Relaxed structures: amorphous SiO2/HfO2 with an oxide layer of 50% Ho and 50% Mo

Each slab has the added oxide between SiO2 below and HfO2 above. Learned potentials melted, quenched and relaxed it. DFT then relaxed only its middle, for up to 12 steps.

A slab (Hf24Ho4Mo4O114Si24), relaxed in r2SCAN:
170
Lattice="10.5 0 0 0 10.5 0 0 0 30" pbc="T T F"
O 1.223 1.496 5.305
O 0.797 4.043 5.298
O 8.543 4.627 5.274
O 10.306 6.548 5.296
O 5.775 4.204 5.535
O 3.434 2.932 5.589
O 0.224 9.252 5.634
Si 10.056 5 5.778
Si 1.808 2.898 5.914
Si 1.114 0.074 6.086
Si 7.151 4.893 6.098
O 6.842 6.506 6.13
O 2.092 7.518 6.126
O 2.669 10.062 6.14
Si 0.482 7.724 6.178
O 4.549 8.046 6.436
Si 4.738 3.371 6.492
Si 3.081 8.616 6.774
Si 5.918 7.465 7.067
O 5.706 2.26 7.262
O 10.038 4.964 7.41
O 0.391 0.531 7.455
O 7.397 4.171 7.545
O 6.677 8.809 7.549
O 8.363 1.619 7.64
O 1.788 3.089 7.552
O 4.088 4.281 7.688
O 0.072 7.45 7.754
Si 7.131 2.637 8.029
Si 9.507 0.617 8.262
O 2.691 8.867 8.339
Si 2.647 4.184 8.424
O 1.87 5.605 8.414
Si 0.286 5.98 8.434
O 5.611 6.534 8.359
O 8.942 9.605 8.367
Si 7.537 9.067 8.895
O 6.935 2.629 9.644
O 9.863 1.064 9.722
O 7.546 7.695 9.73
O 4.37 10.294 9.687
Si 6.347 6.596 9.808
Si 2.913 9.569 9.762
O 10.226 5.802 9.931
O 6.902 10.173 9.901
O 2.878 3.806 9.967
O 1.902 0.178 10.32
O 7.079 5.33 10.442
Si 5.556 10.423 10.74
O 9.856 3.302 10.812
O 5.169 6.976 10.835
O 3.01 8.389 10.871
Si 9.676 1.733 11.143
Si 6.909 2.328 11.237
Si 10.247 4.812 11.226
O 5.653 1.324 11.53
Si 2.605 3.835 11.579
O 8.192 1.463 11.707
Si 4.308 7.973 11.722
Si 1.793 0.807 11.85
O 2.45 2.271 11.948
O 1.23 4.716 11.862
Si 7.434 5.126 12.032
O 5.321 9.314 11.965
O 0.214 1.033 12.129
O 6.868 3.597 12.227
O 9.049 5.281 12.222
O 3.76 4.449 12.486
O 2.43 10.312 12.905
O 6.652 6.057 13.064
O 3.85 7.408 13.142
O 0.192 7.644 13.09
Ho 4.816 5.511 13.917
O 8.157 8.719 13.968
Ho 2.303 8.731 14.211
Ho 6.287 9.894 14.165
O 9.534 1.813 14.334
Mo 9.732 8.035 14.457
O 6.426 1.31 14.865
O 4.369 9.436 14.947
O 0.214 9.544 14.92
O 9.194 6.438 15.328
O 6.044 4.54 15.562
O 0.946 7.445 15.696
O 0.322 3.835 15.78
O 4.201 6.898 15.793
Mo 9.883 2.296 15.896
Hf 6.238 2.676 16.169
O 4.029 2.19 16.323
O 6.321 8.935 16.444
O 8.239 2.809 16.553
Mo 4.312 8.442 16.602
O 2.588 9.122 16.623
O 0.159 0.893 16.713
Hf 0.453 5.767 16.703
Ho 7.541 5.838 16.669
O 8.986 8.889 16.791
Hf 0.494 9.249 17.064
O 1.939 4.971 17.637
Si 7.561 8.95 17.582
O 9.394 5.194 17.742
Mo 3.802 1.73 18.006
O 5.737 2.286 18.14
O 4.164 0.011 18.346
O 2.056 1.938 18.326
O 7.074 4.631 18.336
O 0.584 7.442 18.285
O 7.394 7.457 18.275
O 4.4 7.884 18.287
O 7.465 10.181 18.588
O 4.246 5.242 18.923
O 9.321 1.971 18.999
O 0.642 9.924 19.025
Hf 8.979 3.989 19.316
Hf 2.341 4.243 19.355
O 3.89 2.853 19.605
Hf 5.712 3.947 19.553
O 0.563 3.455 19.962
Hf 7.743 1.04 20.088
Hf 0.587 1.342 20.079
Hf 0.677 8.191 20.103
Hf 4.196 6.788 20.211
O 7.37 3.027 20.258
O 2.792 8.311 20.347
Hf 7.621 7.172 20.372
Hf 4.196 9.852 20.354
O 5.638 8.25 20.507
O 9.236 8.229 20.462
O 8.926 5.53 20.604
O 2.43 5.665 20.736
O 2.431 0.434 20.759
O 5.854 0.433 20.759
O 5.963 5.632 20.774
O 9.465 0.398 20.868
O 0.633 1.69 22.423
O 4.139 1.686 22.418
O 7.644 1.687 22.418
O 0.642 6.942 22.432
O 4.149 6.941 22.424
O 7.643 6.939 22.427
O 0.64 4.416 22.621
O 4.143 4.413 22.609
O 7.642 4.412 22.618
O 0.638 9.661 22.624
O 4.139 9.661 22.617
O 7.642 9.659 22.619
Hf 2.389 0.278 22.907
Hf 5.891 0.275 22.901
Hf 9.389 0.279 22.907
Hf 2.393 5.532 22.908
Hf 5.893 5.53 22.906
Hf 9.39 5.531 22.913
Hf 0.639 2.943 24.008
Hf 4.141 2.943 24
Hf 7.64 2.939 24.004
Hf 0.64 8.195 24.017
Hf 4.142 8.192 24.01
Hf 7.64 8.191 24.014
O 5.891 1.647 24.37
O 9.386 1.648 24.381
O 2.389 1.651 24.374
O 2.394 4.092 24.43
O 5.888 4.089 24.43
O 9.388 4.09 24.438
O 2.399 6.9 24.382
O 5.892 6.897 24.383
O 9.39 6.899 24.389
O 2.39 9.343 24.438
O 5.89 9.341 24.434
O 9.388 9.342 24.442

A slab (Hf24Ho4Mo4O114Si24), relaxed in r2SCAN:
170
Lattice="10.5 0 0 0 10.5 0 0 0 30" pbc="T T F"
O 4.267 8.167 5.209
O 4.216 2.88 5.337
O 5.078 5.465 5.262
O 3.462 0.288 5.452
O 9.48 2.924 5.649
O 1.594 2.156 5.731
O 6.843 3.628 5.701
O 1.657 8.867 5.848
Si 5.203 6.975 5.888
Si 3.172 1.799 6.008
Si 5.261 3.991 5.962
O 6.788 7.422 5.99
Si 3.259 9.254 5.959
O 10.28 0.239 6.084
O 8.656 5.58 6.171
O 9.494 8.159 6.22
Si 0.085 1.847 6.28
Si 8.335 3.964 6.276
Si 0.212 9.227 6.571
Si 8.275 7.118 6.652
O 4.516 6.729 7.328
O 3.715 9.208 7.529
O 3.427 1.845 7.619
O 4.916 3.97 7.574
O 0.013 2.103 7.882
O 8.313 3.641 7.856
O 0.502 9.185 8.19
O 8.092 7.309 8.272
Si 3.869 7.798 8.327
Si 4.4 2.756 8.548
Si 9.313 2.744 8.75
O 2.362 7.375 8.755
O 5.733 1.923 8.943
Si 0.977 7.962 9.277
O 8.356 1.712 9.552
O 10.167 3.838 9.568
Si 7.877 8.213 9.639
O 3.482 3.364 9.718
O 0.223 6.512 9.687
O 4.585 7.906 9.743
O 6.645 9.303 9.792
Si 6.897 2.233 10.063
O 9.174 9.05 10.057
O 7.114 3.816 10.449
Si 0.151 5.066 10.48
O 1.11 8.793 10.661
Si 5.277 9.02 10.666
O 7.624 7.17 10.838
O 1.296 2.049 10.928
Si 2.502 3.138 10.986
O 4.372 10.324 10.982
O 1.62 4.557 11.13
Si 10.183 9.204 11.335
O 6.564 1.504 11.503
O 9.358 5.153 11.49
Si 7.899 4.494 11.727
O 10.146 0.28 11.781
O 3.553 2.309 12.016
O 5.598 8.189 12.074
Si 0.943 1.119 12.205
Si 3.755 0.652 12.301
Si 6.898 7.142 12.282
O 6.845 5.517 12.44
O 2.207 0.17 12.544
O 9.851 8.378 12.628
O 8.2 3.208 12.711
Mo 7.206 1.715 13.257
O 4.643 0.174 13.535
O 0.601 1.997 13.555
O 7.609 0.014 13.722
O 7.373 7.761 13.684
O 10.128 5.989 13.849
O 5.964 2.305 14.191
O 3.854 5.825 14.271
Ho 9.121 8.763 14.549
Ho 5.851 9.213 14.581
O 8.612 2.078 14.902
O 6.474 4.783 15.123
O 10.373 0.065 15.233
Mo 10.276 1.807 15.247
O 0.52 3.819 15.299
Mo 10.198 5.532 15.454
Mo 4.844 5.555 15.604
O 5.553 7.339 15.816
O 9.196 7.046 16.076
O 7.479 9.141 16.058
O 1.292 6.082 16.246
O 4.243 3.947 16.283
O 8.797 4.548 16.313
Si 7.215 4.313 16.546
O 2.313 9.378 16.608
O 2.825 1.684 16.673
Ho 2.083 3.751 16.943
O 6.863 2.854 17.041
O 0.055 2.117 17.072
Hf 7.301 7.531 17.142
Si 3.11 0.182 17.161
O 4.715 10.376 17.167
O 3.801 6.147 17.269
Hf 2.314 7.533 17.34
O 6.531 5.507 17.489
Ho 5.044 2.287 17.948
O 0.739 4.305 18.711
O 0.912 7.304 18.687
O 6.126 8.123 18.656
O 2.95 0.284 18.823
O 3.326 3.93 18.808
O 8.564 7.267 18.79
O 8.694 0.802 18.913
Hf 9.691 2.446 18.938
O 3.401 7.899 19.021
O 8.695 4.237 19.062
Hf 4.705 5.512 19.159
O 5.807 0.881 19.446
Hf 10.02 5.886 19.366
Hf 4.811 9.576 19.355
O 5.747 3.781 19.491
O 0.728 2.159 20.186
Hf 2.09 4.022 20.437
Hf 7.523 0.485 20.486
Hf 7.341 4.302 20.55
O 6.171 6.061 20.461
Hf 7.394 7.748 20.458
Hf 1.963 7.76 20.53
Hf 1.981 0.581 20.593
O 0.929 9.404 20.56
O 3.444 5.702 20.773
O 0.883 5.897 20.82
O 6.148 9.329 20.826
O 8.343 2.427 20.923
O 3.176 2.362 21.031
O 8.678 5.933 20.999
O 8.636 9.332 20.994
O 3.463 9.456 21.006
O 2.209 0.631 22.631
O 7.459 0.628 22.632
O 2.209 4.129 22.633
O 7.457 4.131 22.633
O 2.209 7.631 22.631
O 7.46 7.626 22.631
O 4.737 0.631 22.832
O 9.989 0.627 22.831
O 4.737 4.133 22.832
O 9.987 4.125 22.832
O 4.738 7.631 22.83
O 9.988 7.628 22.829
Hf 3.627 2.381 23.116
Hf 8.876 2.376 23.117
Hf 3.626 5.882 23.117
Hf 8.877 5.877 23.116
Hf 3.626 9.38 23.116
Hf 8.877 9.379 23.116
Hf 0.965 0.626 24.219
Hf 6.212 0.629 24.219
Hf 0.963 4.125 24.219
Hf 6.212 4.13 24.22
Hf 0.962 7.626 24.218
Hf 6.214 7.629 24.218
O 2.26 2.378 24.589
O 5.066 2.383 24.644
O 7.507 2.378 24.588
O 10.319 2.376 24.644
O 2.261 5.88 24.59
O 5.069 5.883 24.643
O 7.511 5.882 24.591
O 10.32 5.877 24.641
O 2.26 9.378 24.589
O 5.069 9.379 24.643
O 7.509 9.382 24.588
O 10.319 9.377 24.643

A slab (Hf24Ho4Mo4O114Si24), relaxed in r2SCAN:
170
Lattice="10.5 0 0 0 10.5 0 0 0 30" pbc="T T F"
O 6.141 0.869 5.209
O 4.824 8.987 5.33
O 6.362 3.542 5.436
O 5.346 5.989 5.388
O 8.602 1.873 5.496
O 3.577 0.885 5.83
Si 7.016 2.098 5.836
Si 4.957 0.007 5.937
O 0.947 1.643 5.97
O 10.083 3.88 5.959
O 9.335 6.486 6.02
Si 5.143 7.518 5.997
O 1.465 5.712 6.064
Si 9.977 2.309 6.305
Si 5.979 4.816 6.366
Si 10.425 5.354 6.516
O 6.708 7.78 6.478
O 1.809 9.721 6.622
Si 2.174 0.802 6.65
Si 7.979 6.825 6.896
O 3.753 7.246 6.861
O 7.331 5.355 7.085
Si 2.366 6.455 7.215
O 6.782 2.084 7.449
O 5.356 10.391 7.535
O 5.014 4.557 7.646
O 1.222 7.476 7.76
O 9.706 1.882 7.852
Si 1.21 9.049 7.97
O 10.347 5.186 8.131
O 2.41 1.189 8.246
O 8.545 7.534 8.215
O 10.334 9.829 8.245
Si 6.513 0.741 8.306
O 2.702 5.34 8.341
O 7.905 10.429 8.325
Si 9.359 0.531 8.686
Si 4.13 4.897 8.963
O 2.001 9.458 9.356
Si 1.762 0.558 9.623
O 5.805 0.993 9.708
Si 10.094 5.111 9.742
Si 8.476 7.586 9.795
O 4.634 6.196 9.854
O 0.156 0.916 9.95
O 4.241 3.646 10.018
O 8.854 6.075 10.238
O 7.007 8.116 10.22
O 9.857 3.654 10.297
O 0.915 5.748 10.513
O 9.518 8.634 10.514
O 8.198 1.039 10.688
O 2.557 1.054 10.926
Si 6.637 1.04 11.084
Si 4.889 3.474 11.53
Si 4.514 6.42 11.473
Ho 9.73 2.133 11.672
O 6.227 2.528 11.662
Si 6.663 8.57 11.744
O 2.948 6.794 11.824
Si 1.372 6.429 11.876
O 6.265 10.152 11.881
O 5.03 4.993 12.097
O 5.397 7.623 12.117
Si 9.62 8.625 12.152
Si 2.691 1.623 12.431
O 0.349 7.564 12.409
O 3.873 2.697 12.51
O 8.053 8.27 12.583
O 1.362 2.584 12.671
O 10.028 9.986 12.946
O 1.341 5.311 13.141
O 9.7 3.551 13.363
O 2.751 0.481 13.527
Si 0.722 3.821 13.558
O 7.841 0.775 13.967
O 7.773 5.138 14.506
O 3.764 5.91 14.605
Mo 9.084 10.469 14.798
O 1.548 7.529 14.927
O 0.122 0.949 15.009
Ho 1.903 9.881 15.034
O 1.314 3.95 15.103
Mo 2.18 5.904 15.138
O 9.162 8.633 15.115
O 3.752 8.774 15.768
Mo 7.927 4.836 16.138
O 6.504 8.096 16.246
O 8.91 3.322 16.375
O 8.618 0.068 16.578
Ho 0.46 2.517 16.606
O 2.034 0.636 16.809
O 6.247 5.112 16.77
O 9.036 6.189 16.81
O 5.54 0.053 16.887
O 2.31 5.737 16.9
Mo 5.043 8.861 16.917
Hf 8.469 8.338 17.033
O 10.002 8.891 18.204
O 4.746 7.411 18.284
O 0.522 4.168 18.441
O 7.291 9.504 18.541
O 0.503 1.536 18.638
O 4.056 9.69 18.596
O 4.08 1.787 18.742
O 7.68 4.454 18.692
O 7.661 7.016 18.673
Hf 2.428 0.545 18.773
O 7.371 1.712 18.756
O 4.057 4.711 18.775
Hf 5.909 5.595 18.808
Ho 9.1 0.378 18.859
O 0.556 6.718 18.914
Hf 5.769 0.508 19.036
Hf 2.163 5.476 18.96
Hf 9.339 5.606 19.042
O 2.001 9.387 19.916
Hf 0.305 8.312 20.124
Hf 4.076 8.257 20.149
Hf 0.503 2.909 20.218
Hf 7.582 3.067 20.235
Hf 4.08 3.163 20.245
Hf 7.453 8.317 20.261
O 2.202 4.11 20.437
O 5.859 4.217 20.382
O 9.394 4.198 20.49
O 2.583 6.845 20.497
O 5.725 9.512 20.503
O 9.168 9.454 20.537
O 2.256 1.612 20.611
O 5.748 6.91 20.59
O 5.739 1.723 20.712
O 9.272 1.701 20.669
O 9.198 6.885 20.671
O 0.523 2.798 22.325
O 4.017 2.801 22.323
O 7.525 2.798 22.322
O 0.522 8.048 22.32
O 7.525 8.048 22.317
O 4.017 8.05 22.32
O 0.526 0.271 22.514
O 4.025 0.275 22.514
O 7.526 0.273 22.515
O 0.528 5.52 22.515
O 4.025 5.524 22.515
O 7.527 5.522 22.509
Hf 2.275 1.392 22.807
Hf 5.777 1.39 22.806
Hf 9.277 1.39 22.807
Hf 2.275 6.641 22.806
Hf 5.777 6.64 22.801
Hf 9.278 6.639 22.802
Hf 0.526 4.055 23.909
Hf 4.025 4.058 23.906
Hf 7.527 4.056 23.902
Hf 0.525 9.303 23.904
Hf 4.025 9.307 23.904
Hf 7.526 9.302 23.902
O 2.275 2.765 24.279
O 5.775 2.765 24.274
O 9.276 2.763 24.277
O 2.278 5.207 24.336
O 5.779 5.206 24.329
O 9.275 5.205 24.331
O 2.273 8.014 24.275
O 5.776 8.014 24.269
O 9.275 8.011 24.272
O 2.277 10.456 24.333
O 5.775 10.454 24.332
O 9.276 10.453 24.334

A slab (Hf24Ho4Mo4O114Si24), relaxed in r2SCAN:
170
Lattice="10.5 0 0 0 10.5 0 0 0 30" pbc="T T F"
O 1.266 4.502 5.282
O 0.423 7.21 5.391
O 9.204 5.132 5.459
O 2.024 1.841 5.608
O 6.231 4.824 5.647
O 7.524 7.031 5.716
O 1.295 9.807 5.676
Si 0.225 5.643 5.847
O 9.134 9.117 5.831
O 6.347 9.361 5.797
O 3.734 3.728 5.991
Si 2.143 3.384 6.111
Si 7.704 5.474 6.054
Si 0.193 8.676 6.116
O 3.873 10.435 6.199
Si 2.305 0.413 6.341
Si 7.675 8.526 6.278
Si 4.957 4.532 6.676
Si 5.14 9.681 6.873
O 4.251 5.845 7.314
O 0.579 5.734 7.441
O 7.866 5.01 7.602
O 4.654 8.32 7.612
O 1.551 3.405 7.653
O 0.396 8.59 7.707
O 2.048 0.667 7.925
O 5.615 3.677 7.893
O 7.579 8.41 7.903
O 5.914 10.472 8.074
O 7.849 2.363 8.342
Si 7.139 3.821 8.422
Si 4.088 7.032 8.402
Si 1.022 4.642 8.565
O 2.556 7.418 8.752
Si 7.001 9.549 8.897
Si 1.189 8.236 9.056
O 8.185 0.021 9.414
Si 2.11 0.613 9.526
O 10.358 3.962 9.49
O 2.236 4.976 9.554
Si 7.782 1.542 9.73
O 4.533 6.252 9.794
O 7.147 4.522 9.902
O 1.642 9.594 9.872
O 3.606 1.042 10.011
O 0.269 7.343 10.042
O 1.054 1.659 10.176
O 6.34 8.887 10.205
O 6.26 1.709 10.254
O 4.328 3.589 10.461
Si 3.578 5.059 10.471
Si 10.422 2.732 10.553
Si 4.712 2.031 10.695
O 8.949 2.078 10.699
Si 7.683 5.068 11.302
O 9.16 5.698 11.27
Si 10 7.106 11.451
O 8.957 8.287 11.777
O 3.141 5.397 11.967
O 0.199 3.253 12.078
O 6.841 6.282 12.135
Ho 7 8.576 12.126
O 7.442 3.78 12.246
O 4.791 1.624 12.253
O 0.535 6.948 12.696
Si 4.686 2.059 13.8
Si 7.513 3.491 13.834
Si 6.492 6.054 13.783
O 1.369 1.608 13.889
Mo 0.281 2.934 13.915
O 3.485 3.133 13.941
O 5.096 5.391 13.878
Hf 3.172 5.123 13.951
O 8.909 2.715 14.104
O 0.49 9.33 14.133
O 6.475 7.627 14.227
O 6.239 2.583 14.27
O 1.105 4.414 14.353
O 7.559 5.018 14.461
O 2.569 7.054 14.479
Mo 0.769 7.712 14.454
O 4.357 0.84 14.777
O 9.764 6.946 15.104
O 6.714 9.779 15.729
Hf 2.504 1.877 15.93
O 0.302 2.381 15.946
Si 6.322 8.253 15.86
O 3.462 5.185 16.051
O 2.266 0.117 16.419
O 4.27 2.7 16.386
O 1.283 7.926 16.363
O 4.819 7.988 16.427
Ho 5.885 1.231 16.484
O 7.942 2.2 16.626
O 7.322 7.2 16.598
Hf 3.052 7.037 16.726
O 9.482 4.453 16.877
Hf 9.088 6.552 17.001
Mo 9.458 2.696 17.296
Hf 3.991 4.085 17.828
Ho 0.939 9.749 17.782
O 2.237 2.745 17.906
O 9.718 8.168 17.939
O 9.969 0.93 18.074
O 5.329 10.476 18.172
O 2.469 5.838 18.271
O 5.598 2.664 18.419
O 5.342 5.422 18.439
O 3.002 8.415 18.484
O 9.137 5.958 18.987
Mo 4.703 9.055 18.96
O 9.111 3.001 19.107
O 5.991 7.872 19.103
O 2.31 0.336 19.258
Hf 2.252 2.186 19.895
O 3.47 3.993 19.914
Hf 9.283 7.997 19.927
O 8.166 9.587 19.892
O 0.152 9.553 20.017
Hf 9.291 0.701 20.091
Hf 2.183 5.57 20.23
Hf 5.867 6.063 20.191
Hf 5.88 2.559 20.292
O 0.64 4.299 20.358
O 7 4.287 20.428
Hf 9.118 4.631 20.41
O 4.366 9.467 20.6
Ho 2.145 9.23 20.723
O 0.515 1.624 20.849
O 7.555 1.613 20.8
O 3.969 6.677 20.799
O 7.722 6.818 20.848
O 0.739 7.115 20.766
O 4.074 1.755 20.853
O 2.305 0.242 22.452
O 5.812 0.239 22.458
O 9.302 0.242 22.456
O 2.31 5.496 22.453
O 5.814 5.488 22.456
O 9.31 5.491 22.453
O 2.309 8.019 22.638
O 5.808 8.013 22.646
O 9.306 8.016 22.642
O 2.311 2.766 22.654
O 5.811 2.763 22.661
O 9.309 2.767 22.656
Hf 7.559 1.649 22.949
Hf 0.558 1.652 22.942
Hf 4.059 1.652 22.948
Hf 0.557 6.901 22.93
Hf 4.056 6.899 22.936
Hf 7.558 6.897 22.936
Hf 2.311 4.238 24.038
Hf 5.812 4.234 24.043
Hf 9.312 4.237 24.04
Hf 2.307 9.482 24.032
Hf 5.809 9.48 24.036
Hf 9.307 9.481 24.035
O 0.553 0.271 24.407
O 4.053 0.27 24.41
O 7.556 0.269 24.416
O 0.56 5.527 24.404
O 4.058 5.526 24.408
O 7.562 5.525 24.411
O 0.562 3.086 24.469
O 4.06 3.086 24.475
O 7.562 3.084 24.477
O 0.558 8.331 24.458
O 4.055 8.331 24.462
O 7.557 8.329 24.463

A slab (Hf24Ho4Mo4O114Si24), relaxed in r2SCAN:
170
Lattice="10.5 0 0 0 10.5 0 0 0 30" pbc="T T F"
O 4.432 2.27 5.187
O 1.666 3.479 5.304
O 6.175 0.134 5.472
O 9.395 3.806 5.531
O 7.003 2.709 5.604
Si 5.783 1.675 5.914
Si 3.135 2.977 5.92
O 8.606 9.774 5.856
O 7.207 5.324 6.147
O 6.801 7.912 6.129
O 0.163 8.031 6.178
Si 0.353 3.848 6.255
Si 7.929 3.869 6.257
Si 7.053 9.508 6.298
O 0.58 0.2 6.412
O 3.737 4.37 6.485
O 2.503 6.864 6.631
Si 10.016 9.482 6.595
O 2.725 1.775 6.925
O 0.433 5.36 6.872
Si 6.63 6.561 7.034
Si 0.928 6.899 7.085
Si 3.577 5.791 7.231
O 5.041 6.431 7.322
Si 1.262 1.297 7.415
O 0.365 2.667 7.402
O 5.627 1.62 7.548
O 8.175 3.65 7.844
O 6.676 9.743 7.871
O 9.646 9.429 8.163
O 7.392 6.573 8.478
Si 6.426 0.661 8.606
O 0.65 7.372 8.64
O 2.892 5.455 8.662
O 1.536 0.612 8.844
O 7.923 1.244 8.869
Si 7.898 2.832 9.194
Si 10.258 8.515 9.352
O 6.4 3.173 9.831
O 5.567 0.728 9.977
Si 7.888 6.778 9.998
O 9.093 3.056 10.228
Si 3.185 6.014 10.188
O 9.149 7.727 10.158
Si 1.625 0.067 10.337
O 2.683 7.529 10.397
O 4.794 5.958 10.469
O 0.494 9.428 10.46
Si 5.394 2.202 10.679
O 8.155 5.377 10.731
O 3.789 2.568 10.816
O 3.06 9.958 10.76
O 6.798 7.563 10.872
O 0.192 4.847 11.248
Si 9.177 4.26 11.3
O 1.464 1.276 11.393
Si 5.513 6.93 11.546
O 2.626 5.322 11.55
Si 3.104 8.563 11.602
Si 2.732 2.086 11.996
O 4.634 8.187 11.99
O 5.928 2.201 12.203
Si 1.361 4.744 12.348
O 1.895 3.26 12.744
O 8.892 3.722 12.761
O 5.912 6.081 12.918
O 2.308 8.573 12.981
O 3.642 1.293 13.1
Si 5.206 1.555 13.496
O 0.753 5.168 13.815
O 6.136 0.289 13.977
Ho 9.961 3.075 14.394
O 0.095 7.701 14.59
Mo 6.081 6.651 14.663
O 7.61 7.522 14.668
O 4.623 7.608 14.816
O 1.166 1.761 14.912
O 5.375 2.367 14.883
Ho 2.433 8.365 15.084
O 8.016 2.439 15.207
Mo 0.23 6.231 15.501
Mo 6.719 1.081 15.658
O 6.219 5.227 15.683
O 9.564 4.731 15.777
O 8.142 10.489 15.783
O 1.897 6.31 15.985
O 1.321 9.905 16.217
Ho 8.329 8.522 16.522
O 5.527 10.179 16.48
Mo 1.295 1.155 16.562
Ho 7.701 3.957 16.758
O 9.94 7.052 17.007
O 6.316 7.706 16.981
O 2.834 1.803 17.138
O 10.229 1.933 17.104
O 3.552 8.252 17.099
O 6.515 2.082 17.202
Si 5.078 8.807 17.196
O 8.346 8.564 18.739
O 8.278 3.358 18.778
O 5.181 8.846 18.826
O 1.225 0.723 18.872
O 4.78 3.381 18.939
O 8.188 6.001 18.871
O 1.228 8.501 18.879
O 1.301 3.244 19.014
O 1.329 6.028 18.951
O 4.805 6.252 19.024
O 8.268 0.847 19.074
O 4.791 0.887 19.099
Hf 2.948 7.331 19.112
Hf 10.099 7.294 19.209
Hf 6.487 2.076 19.317
Hf 10.037 2.079 19.255
Hf 3.093 2.159 19.269
Hf 6.601 7.314 19.304
Hf 1.293 9.918 20.414
Hf 1.304 4.658 20.475
Hf 8.28 4.684 20.465
Hf 4.772 4.752 20.456
O 3.13 8.801 20.485
Hf 8.324 9.926 20.484
Hf 4.839 9.996 20.52
O 9.979 3.547 20.694
O 6.564 3.561 20.71
O 10.025 8.772 20.663
O 3.066 3.582 20.763
O 6.632 8.757 20.757
O 2.99 0.819 20.904
O 10.101 0.808 20.912
O 3.017 6.107 20.884
O 6.571 6.07 20.935
O 10.014 6.077 20.865
O 6.542 0.805 20.965
O 1.296 4.926 22.597
O 4.795 4.929 22.595
O 8.305 4.928 22.597
O 1.297 10.176 22.596
O 4.799 10.18 22.596
O 8.305 10.176 22.597
O 1.297 2.204 22.793
O 4.793 2.207 22.789
O 8.294 2.205 22.794
O 1.293 7.454 22.796
O 4.793 7.456 22.793
O 8.291 7.454 22.795
Hf 3.045 1.093 23.08
Hf 6.543 1.095 23.081
Hf 10.045 1.091 23.08
Hf 3.042 6.344 23.082
Hf 6.541 6.343 23.083
Hf 10.043 6.341 23.083
Hf 1.296 3.678 24.181
Hf 4.794 3.679 24.18
Hf 8.297 3.678 24.181
Hf 1.294 8.929 24.182
Hf 4.794 8.929 24.181
Hf 8.294 8.928 24.182
O 3.046 2.532 24.606
O 6.542 2.533 24.606
O 10.046 2.532 24.604
O 3.044 4.974 24.554
O 6.545 4.972 24.552
O 10.047 4.973 24.556
O 3.045 7.784 24.607
O 6.54 7.782 24.609
O 10.041 7.781 24.607
O 3.044 10.224 24.553
O 6.546 10.223 24.551
O 10.046 10.222 24.554
